Relaxed structures from a DFT study of the C54 TiSi2(001) / one sheet of graphene / bcc Mo(110) junction

They can include metastable forms and reference structures, such as a clean host or a free molecule. Learned potentials proposed many of the starting structures, and made any amorphous part.

The stack (C56Mo105Si70Ti35), relaxed in r2SCAN+rVV10 under constraints:
266
Lattice="12.7995 0 0 6.231 11.1944 0 0 0 37" pbc="T T F"
Ti 6.4 0 6.504
Si 9.162 0.537 6.5
Si 11.841 1.062 6.5
Ti 1.804 1.599 6.504
Si 4.567 2.137 6.5
Si 7.246 2.661 6.5
Ti 10.009 3.198 6.504
Si 12.771 3.736 6.5
Si 2.651 4.26 6.5
Ti 5.413 4.798 6.504
Si 8.176 5.335 6.5
Si 10.855 5.859 6.5
Ti 13.617 6.397 6.504
Si 16.38 6.934 6.5
Si 6.259 7.459 6.5
Ti 9.022 7.996 6.504
Si 11.785 8.533 6.5
Si 14.463 9.058 6.5
Ti 17.226 9.595 6.504
Si 7.189 10.133 6.5
Si 9.868 10.657 6.5
Ti 0 0 8.611
Si 2.763 0.537 8.615
Si 5.441 1.062 8.615
Ti 8.204 1.599 8.611
Si 10.967 2.137 8.615
Si 13.646 2.661 8.615
Ti 3.609 3.198 8.611
Si 6.371 3.736 8.615
Si 9.05 4.26 8.615
Ti 11.813 4.798 8.611
Si 14.576 5.335 8.615
Si 4.455 5.859 8.615
Ti 7.218 6.397 8.611
Si 9.98 6.934 8.615
Si 12.659 7.459 8.615
Ti 15.422 7.996 8.611
Si 5.385 8.533 8.615
Si 8.064 9.058 8.615
Ti 10.826 9.595 8.611
Si 13.589 10.133 8.615
Si 16.268 10.657 8.615
Si 7.737 0.274 10.713
Ti 10.501 0.803 10.742
Si 13.277 1.315 10.714
Si 3.149 1.859 10.722
Ti 5.896 2.411 10.731
Si 11.317 3.431 10.694
Ti 14.101 4.003 10.742
Ti 4.91 7.201 10.742
Si 7.597 7.798 10.718
Ti 13.134 8.791 10.726
Si 15.914 9.347 10.7
Ti 8.543 10.389 10.722
Si 11.305 10.923 10.721
Si 8.663 2.96 10.799
Si 4.067 4.553 10.78
Si 6.781 5.03 10.753
Ti 9.528 5.595 10.76
Si 12.319 6.142 10.782
Si 14.919 6.653 10.789
Si 10.367 8.246 10.763
Si 5.765 9.848 10.78
Si 8.574 6.876 12.727
Si 1.358 0.248 12.828
Ti 4.106 0.779 12.82
Si 6.849 1.304 12.811
Ti 12.323 2.386 12.782
Si 2.241 2.887 12.803
Si 5.76 6.009 12.787
Si 16.709 8.325 12.847
Si 12.184 9.842 12.823
Ti 14.948 10.421 12.785
Si 9.529 1.845 12.9
Si 4.964 3.418 12.88
Si 10.607 4.424 12.864
Si 13.061 4.936 12.907
Ti 11.261 7.143 12.926
Si 14.183 7.914 12.866
Si 9.466 9.365 12.856
Si 17.698 10.966 12.868
Ti 7.719 4.056 12.991
Ti 15.916 5.625 12.99
Ti 6.676 8.737 12.985
Si 9.322 5.513 14.586
Si 13.847 6.394 14.643
Si 7.04 6.585 14.697
Ti 1.863 1.57 14.936
Si 4.651 2.127 14.935
Si 7.265 2.447 14.9
Si 2.813 3.942 14.906
Si 4.547 7.18 14.859
Si 11.757 8.682 14.927
Si 7.179 10.305 14.94
Si 9.825 10.573 14.911
Ti 12.576 11.172 14.942
Si 9.067 0.525 14.98
Si 11.935 1.086 14.96
Ti 17.154 9.756 15.024
Ti 10.052 3.1 15.124
Si 12.79 3.434 15.077
Ti 5.368 4.681 15.121
Ti 9.088 8.06 15.082
Si 14.557 9.374 15.095
Ti 11.553 5.737 15.675
C 9.778 3.393 17.532
C 8.401 3.678 17.515
C 5.614 4.212 17.501
C 10.699 4.487 17.512
C 7.925 5.014 17.532
C 8.813 6.094 17.517
C 6.544 5.284 17.622
C 10.193 5.817 17.558
C 11.096 6.895 17.645
C 8.34 7.428 17.594
C 9.23 8.52 17.595
C 10.608 8.229 17.702
C 7.497 2.631 17.818
C 6.127 2.903 17.832
C 10.24 2.103 17.864
C 5.248 1.84 18.047
C 4.299 4.49 17.974
C 6.106 6.575 18.009
C 12.431 6.619 18.046
C 7.003 7.663 18.011
C 5.703 0.488 18.085
C 9.342 1.048 18.124
C 11.603 1.828 18.125
C 11.985 4.223 18.118
C 11.476 9.254 18.1
C 8.772 9.794 18.091
C 11.027 10.612 18.118
C 9.66 10.888 18.141
C 7.073 0.218 18.15
C 12.087 0.495 18.21
C 2.965 1.027 18.25
C 1.57 1.31 18.221
C 7.963 1.328 18.151
C 3.875 2.105 18.198
C 12.492 2.902 18.194
C 3.4 3.435 18.204
C 12.912 5.291 18.159
C 3.821 5.81 18.151
C 4.722 6.871 18.168
C 13.345 7.683 18.227
C 17.03 8.203 18.233
C 6.506 8.982 18.225
C 12.861 8.996 18.234
C 17.914 9.274 18.181
C 7.392 10.085 18.175
C 17.431 10.615 18.213
C 0.676 0.214 18.29
C 13.887 2.627 18.28
C 14.801 3.705 18.27
C 14.31 5.012 18.251
C 15.229 6.086 18.295
C 14.739 7.405 18.28
C 15.155 9.818 18.303
C 13.767 10.09 18.327
C 16.043 10.914 18.295
C 15.64 8.487 18.368
Mo 6.762 2.429 20.347
Mo 3.965 0.693 20.447
Mo 9.194 1.287 20.441
Mo 11.89 2.911 20.423
Mo 4.246 3.347 20.414
Mo 12.16 5.552 20.39
Mo 4.527 6.004 20.412
Mo 7.231 7.617 20.413
Mo 12.426 8.241 20.428
Mo 9.981 9.227 20.429
Mo 11.625 0.22 20.47
Mo 1.528 1.738 20.515
Mo 9.447 3.95 20.521
Mo 14.605 4.458 20.524
Mo 6.994 5.017 20.452
Mo 9.695 6.585 20.522
Mo 14.876 7.145 20.523
Mo 17.591 8.71 20.476
Mo 15.155 9.803 20.523
Mo 7.527 10.23 20.458
Mo 12.73 10.933 20.458
Mo 7.804 0.487 22.641
Mo 5.371 1.541 22.639
Mo 8.088 3.14 22.63
Mo 5.642 4.203 22.637
Mo 8.342 5.807 22.649
Mo 11.319 10.052 22.646
Mo 12.997 0.985 22.66
Mo 10.542 2.052 22.672
Mo 2.926 2.589 22.665
Mo 13.246 3.655 22.654
Mo 10.798 4.708 22.661
Mo 3.185 5.253 22.665
Mo 13.49 6.334 22.663
Mo 5.889 6.86 22.653
Mo 11.048 7.377 22.656
Mo 16.237 7.922 22.676
Mo 8.609 8.455 22.661
Mo 13.754 9.004 22.675
Mo 6.167 9.516 22.659
Mo 16.504 10.597 22.681
Mo 8.889 11.117 22.66
Mo 11.632 0.194 24.916
Mo 4.004 0.727 24.905
Mo 9.173 1.273 24.908
Mo 1.551 1.795 24.91
Mo 6.718 2.331 24.901
Mo 11.896 2.86 24.912
Mo 4.269 3.391 24.907
Mo 9.436 3.932 24.909
Mo 14.614 4.463 24.91
Mo 6.984 4.991 24.903
Mo 12.158 5.524 24.913
Mo 4.534 6.055 24.908
Mo 9.704 6.594 24.908
Mo 14.874 7.128 24.912
Mo 7.249 7.655 24.91
Mo 12.42 8.194 24.915
Mo 17.596 8.723 24.913
Mo 9.969 9.257 24.907
Mo 15.139 9.8 24.908
Mo 7.516 10.319 24.914
Mo 12.685 10.865 24.908
Mo 7.815 0.463 27.162
Mo 12.988 0.997 27.162
Mo 5.361 1.53 27.162
Mo 10.534 2.063 27.162
Mo 2.907 2.596 27.162
Mo 8.08 3.129 27.162
Mo 13.253 3.662 27.162
Mo 5.626 4.195 27.162
Mo 10.799 4.728 27.162
Mo 3.172 5.261 27.162
Mo 8.344 5.794 27.162
Mo 13.517 6.327 27.162
Mo 5.89 6.86 27.162
Mo 11.063 7.393 27.162
Mo 16.236 7.926 27.162
Mo 8.609 8.459 27.162
Mo 13.782 8.992 27.162
Mo 6.155 9.526 27.162
Mo 11.328 10.059 27.162
Mo 16.5 10.592 27.162
Mo 8.874 11.125 27.162
Mo 11.629 0.197 29.413
Mo 4.002 0.73 29.413
Mo 9.175 1.263 29.413
Mo 1.548 1.796 29.413
Mo 6.721 2.329 29.413
Mo 11.893 2.862 29.413
Mo 4.266 3.395 29.413
Mo 9.439 3.928 29.413
Mo 14.612 4.461 29.413
Mo 6.985 4.995 29.413
Mo 12.158 5.528 29.413
Mo 4.531 6.061 29.413
Mo 9.704 6.594 29.413
Mo 14.876 7.127 29.413
Mo 7.25 7.66 29.413
Mo 12.422 8.193 29.413
Mo 17.595 8.726 29.413
Mo 9.968 9.259 29.413
Mo 15.141 9.792 29.413
Mo 7.514 10.325 29.413
Mo 12.687 10.858 29.413

The stack (C56Mo105Si70Ti35), relaxed in r2SCAN+rVV10 under constraints:
266
Lattice="12.7995 0 0 6.231 11.1944 0 0 0 37" pbc="T T F"
Ti 6.4 0 6.504
Si 9.162 0.537 6.5
Si 11.841 1.062 6.5
Ti 1.804 1.599 6.504
Si 4.567 2.137 6.5
Si 7.246 2.661 6.5
Ti 10.009 3.198 6.504
Si 12.771 3.736 6.5
Si 2.651 4.26 6.5
Ti 5.413 4.798 6.504
Si 8.176 5.335 6.5
Si 10.855 5.859 6.5
Ti 13.617 6.397 6.504
Si 16.38 6.934 6.5
Si 6.259 7.459 6.5
Ti 9.022 7.996 6.504
Si 11.785 8.533 6.5
Si 14.463 9.058 6.5
Ti 17.226 9.595 6.504
Si 7.189 10.133 6.5
Si 9.868 10.657 6.5
Ti 0 0 8.611
Si 2.763 0.537 8.615
Si 5.441 1.062 8.615
Ti 8.204 1.599 8.611
Si 10.967 2.137 8.615
Si 13.646 2.661 8.615
Ti 3.609 3.198 8.611
Si 6.371 3.736 8.615
Si 9.05 4.26 8.615
Ti 11.813 4.798 8.611
Si 14.576 5.335 8.615
Si 4.455 5.859 8.615
Ti 7.218 6.397 8.611
Si 9.98 6.934 8.615
Si 12.659 7.459 8.615
Ti 15.422 7.996 8.611
Si 5.385 8.533 8.615
Si 8.064 9.058 8.615
Ti 10.826 9.595 8.611
Si 13.589 10.133 8.615
Si 16.268 10.657 8.615
Ti 10.513 0.788 10.731
Si 13.259 1.339 10.722
Si 3.131 1.883 10.714
Ti 5.909 2.395 10.742
Si 8.672 2.925 10.714
Si 11.334 3.47 10.722
Ti 14.096 4.004 10.723
Si 6.725 5.046 10.7
Ti 9.506 5.602 10.726
Si 15.043 6.595 10.718
Ti 4.931 7.191 10.742
Ti 8.539 10.391 10.742
Si 11.322 10.962 10.694
Si 7.746 0.238 10.799
Si 4.076 4.545 10.78
Si 12.273 6.147 10.763
Si 7.721 7.74 10.79
Si 10.321 8.251 10.782
Ti 13.112 8.798 10.759
Si 15.859 9.363 10.753
Si 5.773 9.84 10.78
Si 14.066 7.516 12.727
Si 1.367 0.312 12.804
Ti 4.085 0.812 12.782
Si 9.56 1.895 12.811
Ti 12.301 2.419 12.82
Si 2.25 2.95 12.828
Ti 7.691 3.971 12.786
Si 10.456 4.554 12.824
Si 5.93 6.068 12.848
Si 16.88 8.385 12.787
Si 6.88 1.353 12.9
Si 4.941 3.427 12.868
Si 13.173 5.027 12.857
Si 8.455 6.478 12.866
Ti 11.379 7.25 12.926
Si 9.579 9.458 12.905
Si 12.032 9.97 12.862
Si 17.675 10.976 12.881
Ti 3.163 5.656 12.986
Ti 6.723 8.768 12.99
Ti 14.92 10.337 12.993
Si 8.794 8 14.641
Si 13.313 8.879 14.584
Si 15.598 7.811 14.694
Si 9.144 0.753 14.901
Si 11.759 1.072 14.936
Ti 1.747 1.628 14.937
Ti 10.063 3.222 14.941
Si 12.814 3.819 14.912
Si 2.66 4.089 14.94
Si 10.882 5.715 14.93
Si 5.291 7.212 14.859
Si 7.029 10.45 14.907
Si 4.472 2.112 14.959
Si 7.341 2.672 14.981
Ti 5.484 4.636 15.025
Ti 6.357 0.098 15.123
Si 8.08 5.014 15.099
Ti 13.555 6.332 15.083
Ti 17.272 9.711 15.123
Si 9.851 10.953 15.075
Ti 11.087 8.644 15.681
C 13.828 8.284 17.511
C 14.716 9.364 17.527
C 11.942 9.891 17.514
C 17.027 10.167 17.503
C 14.239 10.699 17.516
C 12.862 10.984 17.531
C 13.41 5.857 17.6
C 14.301 6.948 17.587
C 11.544 7.481 17.647
C 12.447 8.56 17.56
C 16.097 9.094 17.615
C 12.033 6.148 17.712
C 10.281 0.279 17.839
C 8.912 0.552 17.822
C 6.168 1.082 17.854
C 15.638 6.714 18.005
C 16.535 7.802 18.003
C 5.541 9.887 17.984
C 11.16 1.339 18.073
C 4.806 1.355 18.116
C 7.066 2.135 18.124
C 10.706 2.694 18.111
C 12.981 3.488 18.147
C 11.614 3.764 18.134
C 13.868 4.583 18.095
C 11.164 5.123 18.108
C 10.21 7.758 18.052
C 10.655 10.154 18.116
C 3.918 0.281 18.193
C 12.536 1.076 18.209
C 2.04 1.872 18.223
C 8.446 1.855 18.157
C 4.323 2.687 18.21
C 9.336 2.965 18.161
C 5.208 3.762 18.21
C 2.45 4.293 18.175
C 4.726 5.102 18.181
C 3.335 5.396 18.224
C 9.779 5.381 18.242
C 5.61 6.173 18.233
C 9.295 6.694 18.233
C 5.118 7.505 18.171
C 6.02 8.567 18.155
C 9.729 9.086 18.16
C 6.442 10.942 18.21
C 2.524 0.555 18.285
C 13.446 2.155 18.258
C 2.934 2.968 18.292
C 6.596 3.463 18.296
C 8.873 4.288 18.332
C 7.485 4.56 18.307
C 7.902 6.972 18.282
C 7.412 8.291 18.295
C 8.331 9.365 18.252
C 7.841 10.672 18.27
C 7 5.89 18.37
Mo 9.645 0.766 20.343
Mo 4.52 0.288 20.425
Mo 7.216 1.911 20.444
Mo 12.661 5.17 20.433
Mo 10.214 6.154 20.432
Mo 15.411 6.776 20.413
Mo 5.316 8.391 20.413
Mo 10.48 8.842 20.392
Mo 18.394 11.048 20.416
Mo 2.083 1.463 20.516
Mo 12.446 2.51 20.452
Mo 4.786 2.98 20.47
Mo 9.91 3.462 20.462
Mo 15.114 4.164 20.458
Mo 7.486 4.589 20.527
Mo 5.051 5.687 20.477
Mo 7.764 7.248 20.526
Mo 12.945 7.808 20.526
Mo 15.646 9.376 20.458
Mo 8.036 9.937 20.526
Mo 13.193 10.444 20.525
Mo 8.321 0.06 22.634
Mo 11.039 1.66 22.641
Mo 8.606 2.712 22.643
Mo 11.322 4.344 22.649
Mo 16.998 10.191 22.639
Mo 0.684 0.611 22.667
Mo 5.868 1.148 22.675
Mo 3.413 2.215 22.662
Mo 13.752 3.277 22.662
Mo 6.137 3.797 22.683
Mo 3.675 4.877 22.661
Mo 8.887 5.39 22.678
Mo 14.033 5.939 22.663
Mo 6.404 6.472 22.678
Mo 11.592 7.019 22.659
Mo 16.753 7.533 22.656
Mo 9.15 8.061 22.666
Mo 14.299 8.587 22.651
Mo 6.656 9.141 22.667
Mo 11.842 9.687 22.663
Mo 9.394 10.739 22.655
Mo 4.514 0.34 24.914
Mo 9.692 0.869 24.904
Mo 2.059 1.405 24.912
Mo 7.237 1.927 24.911
Mo 12.406 2.473 24.908
Mo 4.778 3.006 24.919
Mo 9.956 3.529 24.911
Mo 2.325 4.075 24.916
Mo 7.502 4.594 24.91
Mo 12.672 5.137 24.909
Mo 5.045 5.672 24.915
Mo 10.221 6.2 24.917
Mo 15.392 6.739 24.912
Mo 7.767 7.267 24.914
Mo 12.937 7.801 24.91
Mo 5.307 8.339 24.91
Mo 10.483 8.871 24.916
Mo 15.657 9.403 24.905
Mo 8.027 9.931 24.912
Mo 13.205 10.463 24.912
Mo 18.371 11.004 24.91
Mo 8.33 0.071 27.164
Mo 0.703 0.604 27.164
Mo 5.876 1.137 27.164
Mo 11.049 1.671 27.164
Mo 3.422 2.204 27.164
Mo 8.595 2.737 27.164
Mo 13.767 3.27 27.164
Mo 6.141 3.803 27.164
Mo 11.313 4.336 27.164
Mo 3.687 4.869 27.164
Mo 8.859 5.402 27.164
Mo 14.032 5.935 27.164
Mo 6.405 6.468 27.164
Mo 11.578 7.001 27.164
Mo 16.751 7.534 27.164
Mo 9.124 8.067 27.164
Mo 14.297 8.6 27.164
Mo 6.67 9.133 27.164
Mo 11.843 9.667 27.164
Mo 17.015 10.2 27.164
Mo 9.388 10.733 27.164
Mo 4.517 0.338 29.416
Mo 9.69 0.871 29.416
Mo 2.063 1.404 29.416
Mo 7.235 1.937 29.416
Mo 12.408 2.47 29.416
Mo 4.781 3.003 29.416
Mo 9.954 3.536 29.416
Mo 2.327 4.069 29.416
Mo 7.5 4.602 29.416
Mo 12.673 5.135 29.416
Mo 5.046 5.669 29.416
Mo 10.219 6.202 29.416
Mo 15.391 6.735 29.416
Mo 7.765 7.268 29.416
Mo 12.937 7.801 29.416
Mo 5.311 8.334 29.416
Mo 10.483 8.867 29.416
Mo 15.656 9.4 29.416
Mo 8.029 9.933 29.416
Mo 13.202 10.466 29.416
Mo 18.375 10.999 29.416

The stack (C56Mo105Si70Ti35), relaxed in r2SCAN+rVV10 under constraints:
266
Lattice="12.7995 0 0 6.231 11.1944 0 0 0 37" pbc="T T F"
Ti 6.4 0 6.504
Si 9.162 0.537 6.5
Si 11.841 1.062 6.5
Ti 1.804 1.599 6.504
Si 4.567 2.137 6.5
Si 7.246 2.661 6.5
Ti 10.009 3.198 6.504
Si 12.771 3.736 6.5
Si 2.651 4.26 6.5
Ti 5.413 4.798 6.504
Si 8.176 5.335 6.5
Si 10.855 5.859 6.5
Ti 13.617 6.397 6.504
Si 16.38 6.934 6.5
Si 6.259 7.459 6.5
Ti 9.022 7.996 6.504
Si 11.785 8.533 6.5
Si 14.463 9.058 6.5
Ti 17.226 9.595 6.504
Si 7.189 10.133 6.5
Si 9.868 10.657 6.5
Ti 0 0 8.611
Si 2.763 0.537 8.615
Si 5.441 1.062 8.615
Ti 8.204 1.599 8.611
Si 10.967 2.137 8.615
Si 13.646 2.661 8.615
Ti 3.609 3.198 8.611
Si 6.371 3.736 8.615
Si 9.05 4.26 8.615
Ti 11.813 4.798 8.611
Si 14.576 5.335 8.615
Si 4.455 5.859 8.615
Ti 7.218 6.397 8.611
Si 9.98 6.934 8.615
Si 12.659 7.459 8.615
Ti 15.422 7.996 8.611
Si 5.385 8.533 8.615
Si 8.064 9.058 8.615
Ti 10.826 9.595 8.611
Si 13.589 10.133 8.615
Si 16.268 10.657 8.615
Si 7.738 0.274 10.713
Ti 10.501 0.803 10.741
Si 13.277 1.315 10.714
Si 3.149 1.86 10.722
Ti 5.896 2.411 10.731
Si 11.318 3.431 10.694
Ti 14.1 4.003 10.743
Ti 4.91 7.201 10.742
Si 7.598 7.798 10.718
Ti 13.135 8.791 10.725
Si 15.915 9.346 10.7
Ti 8.544 10.389 10.722
Si 11.305 10.923 10.721
Si 8.663 2.96 10.799
Si 4.067 4.553 10.78
Si 6.78 5.03 10.753
Ti 9.529 5.595 10.76
Si 12.319 6.142 10.783
Si 14.919 6.652 10.789
Si 10.368 8.246 10.764
Si 5.765 9.848 10.78
Si 8.574 6.875 12.727
Si 1.358 0.248 12.828
Ti 4.106 0.779 12.82
Si 6.849 1.304 12.811
Ti 12.324 2.386 12.782
Si 2.24 2.886 12.803
Si 5.759 6.009 12.787
Si 16.71 8.324 12.848
Si 12.186 9.843 12.822
Ti 14.948 10.422 12.785
Si 9.529 1.845 12.9
Si 4.964 3.418 12.88
Si 10.608 4.423 12.863
Si 13.063 4.937 12.91
Ti 11.261 7.144 12.928
Si 14.185 7.915 12.864
Si 9.465 9.365 12.856
Si 17.698 10.965 12.868
Ti 7.719 4.056 12.991
Ti 15.916 5.625 12.991
Ti 6.677 8.737 12.985
Si 9.322 5.512 14.585
Si 13.846 6.401 14.643
Si 7.041 6.583 14.696
Ti 1.864 1.568 14.937
Si 4.651 2.126 14.935
Si 7.266 2.446 14.9
Si 2.815 3.939 14.906
Si 4.547 7.179 14.86
Si 11.749 8.689 14.924
Si 7.18 10.303 14.94
Si 9.824 10.574 14.911
Ti 12.578 11.172 14.942
Si 9.068 0.524 14.979
Si 11.937 1.084 14.959
Ti 17.154 9.756 15.024
Ti 10.052 3.098 15.124
Si 12.792 3.431 15.078
Ti 5.368 4.681 15.122
Ti 9.088 8.06 15.081
Si 14.557 9.374 15.096
Ti 11.554 5.73 15.673
C 9.777 3.393 17.53
C 8.4 3.678 17.515
C 5.613 4.211 17.503
C 10.698 4.486 17.509
C 7.925 5.013 17.535
C 8.812 6.093 17.518
C 6.544 5.283 17.626
C 10.193 5.817 17.555
C 11.096 6.895 17.64
C 8.339 7.427 17.596
C 9.229 8.519 17.594
C 10.607 8.229 17.696
C 7.496 2.63 17.817
C 6.127 2.903 17.834
C 10.24 2.102 17.859
C 4.298 4.489 17.978
C 6.105 6.575 18.014
C 12.43 6.619 18.043
C 7.002 7.663 18.014
C 5.702 0.488 18.088
C 9.341 1.048 18.122
C 5.247 1.841 18.052
C 11.602 1.828 18.121
C 11.984 4.223 18.115
C 11.476 9.254 18.094
C 8.772 9.793 18.091
C 11.026 10.612 18.115
C 9.659 10.888 18.14
C 7.072 0.218 18.151
C 12.085 0.495 18.21
C 1.569 1.31 18.222
C 7.962 1.327 18.15
C 3.874 2.105 18.2
C 12.49 2.902 18.194
C 3.399 3.434 18.206
C 12.911 5.291 18.158
C 3.819 5.81 18.154
C 4.721 6.871 18.172
C 13.344 7.683 18.227
C 17.029 8.203 18.235
C 6.505 8.982 18.228
C 12.86 8.996 18.232
C 17.913 9.274 18.182
C 7.391 10.084 18.176
C 17.43 10.615 18.212
C 0.675 0.214 18.29
C 2.963 1.027 18.252
C 13.885 2.627 18.282
C 14.799 3.704 18.271
C 14.308 5.011 18.252
C 15.227 6.085 18.296
C 14.737 7.405 18.281
C 15.153 9.817 18.304
C 13.765 10.089 18.327
C 16.042 10.914 18.294
C 15.639 8.487 18.369
Mo 6.756 2.426 20.348
Mo 3.959 0.69 20.45
Mo 9.188 1.284 20.442
Mo 11.885 2.908 20.424
Mo 4.24 3.343 20.416
Mo 12.154 5.549 20.39
Mo 4.521 6.001 20.414
Mo 7.226 7.614 20.414
Mo 12.42 8.238 20.427
Mo 9.975 9.225 20.432
Mo 11.619 0.216 20.47
Mo 1.523 1.735 20.517
Mo 9.441 3.947 20.522
Mo 14.599 4.456 20.525
Mo 6.988 5.015 20.453
Mo 9.689 6.583 20.523
Mo 14.871 7.143 20.524
Mo 17.585 8.705 20.478
Mo 15.149 9.8 20.524
Mo 7.521 10.228 20.46
Mo 12.724 10.93 20.458
Mo 7.798 0.484 22.641
Mo 5.365 1.537 22.64
Mo 8.083 3.136 22.631
Mo 5.636 4.2 22.638
Mo 8.336 5.803 22.649
Mo 11.314 10.048 22.646
Mo 12.991 0.982 22.661
Mo 10.536 2.049 22.673
Mo 2.92 2.587 22.666
Mo 13.24 3.653 22.654
Mo 10.793 4.705 22.661
Mo 3.179 5.251 22.667
Mo 13.484 6.331 22.663
Mo 5.883 6.857 22.654
Mo 11.043 7.374 22.656
Mo 16.231 7.92 22.677
Mo 8.604 8.452 22.662
Mo 13.748 9.001 22.675
Mo 6.161 9.513 22.66
Mo 16.498 10.594 22.681
Mo 8.883 11.115 22.661
Mo 11.626 0.191 24.917
Mo 3.998 0.724 24.906
Mo 9.167 1.27 24.909
Mo 1.545 1.792 24.91
Mo 6.712 2.327 24.902
Mo 11.89 2.857 24.912
Mo 4.264 3.387 24.908
Mo 9.43 3.928 24.91
Mo 14.608 4.461 24.91
Mo 6.978 4.988 24.903
Mo 12.152 5.521 24.914
Mo 4.528 6.052 24.909
Mo 9.698 6.59 24.908
Mo 14.868 7.125 24.912
Mo 7.243 7.652 24.911
Mo 12.414 8.191 24.915
Mo 17.59 8.719 24.913
Mo 9.963 9.254 24.907
Mo 15.133 9.797 24.908
Mo 7.51 10.316 24.914
Mo 12.679 10.862 24.909
Mo 7.809 0.46 27.162
Mo 12.982 0.993 27.162
Mo 5.355 1.526 27.162
Mo 10.528 2.059 27.162
Mo 2.901 2.592 27.162
Mo 8.074 3.125 27.162
Mo 13.246 3.658 27.162
Mo 5.62 4.191 27.162
Mo 10.792 4.724 27.162
Mo 3.165 5.257 27.162
Mo 8.338 5.791 27.162
Mo 13.511 6.324 27.162
Mo 5.884 6.857 27.162
Mo 11.057 7.39 27.162
Mo 16.23 7.923 27.162
Mo 8.603 8.456 27.162
Mo 13.775 8.989 27.162
Mo 6.149 9.522 27.162
Mo 11.321 10.055 27.162
Mo 16.494 10.588 27.162
Mo 8.867 11.121 27.162
Mo 11.622 0.193 29.414
Mo 3.996 0.726 29.414
Mo 9.168 1.259 29.414
Mo 1.542 1.793 29.414
Mo 6.714 2.326 29.414
Mo 11.887 2.859 29.414
Mo 4.26 3.392 29.414
Mo 9.433 3.925 29.414
Mo 14.606 4.458 29.414
Mo 6.979 4.991 29.414
Mo 12.152 5.524 29.414
Mo 4.525 6.057 29.414
Mo 9.698 6.59 29.414
Mo 14.87 7.123 29.414
Mo 7.243 7.656 29.414
Mo 12.416 8.189 29.414
Mo 17.589 8.722 29.414
Mo 9.962 9.255 29.414
Mo 15.135 9.789 29.414
Mo 7.508 10.322 29.414
Mo 12.681 10.855 29.414
